Relaxed crystal structures

Mg6Ti2O9 (C2/m), relaxed in r2SCAN+U:
{"group": "C2/m", "cell": {"a": 9.305, "b": 4.213, "c": 8.898, "beta": 106.42}, "sites": [["Ti", "4i", 0.1668, 0.5, 0.8984], ["Mg", "4i", 0.1653, 0.5, 0.2243], ["Mg", "4i", 0.0025, 0, 0.3284], ["Mg", "4i", 0.335, 0, 0.447], ["O", "2b", 0, 0.5, 0], ["O", "4i", 0.1743, 0, 0.8833], ["O", "4i", 0.1861, 0, 0.2318], ["O", "4i", 0.0022, 0.5, 0.3304], ["O", "4i", 0.3369, 0.5, 0.4476]]}

MgTi2O4 (Imm2), relaxed in r2SCAN+U:
{"group": "Imm2", "cell": {"a": 4.002, "b": 4.241, "c": 8.834}, "sites": [["Ti", "2a", 0, 0, 0], ["Ti", "2b", 0, 0.5, 0.228], ["Mg", "2a", 0, 0, 0.452], ["O", "2a", 0, 0, 0.2211], ["O", "2a", 0, 0, 0.7525], ["O", "2b", 0, 0.5, -0.0016], ["O", "2b", 0, 0.5, 0.4612]]}

Mg3Ti2O6 (C2/m), relaxed in r2SCAN+U:
{"group": "C2/m", "cell": {"a": 12.583, "b": 4.348, "c": 4.068, "beta": 90.51}, "sites": [["Mg", "2a", 0, 0, 0], ["Mg", "4i", 0.1553, 0, 0.4995], ["Ti", "4i", 0.3457, 0, 0.0117], ["O", "2b", 0, 0.5, 0], ["O", "2c", 0, 0, 0.5], ["O", "4i", 0.1665, 0, 0.999], ["O", "4i", 0.321, 0, 0.4974]]}

Ti2O3 (Ia-3), relaxed in HSE06:
{"group": "Ia-3", "cell": {"a": 9.557}, "sites": [["Ti", "8b", 0.25, 0.25, 0.25], ["Ti", "24d", 0.9674, 0, 0.25], ["O", "48e", 0.3908, 0.1558, 0.3806]]}
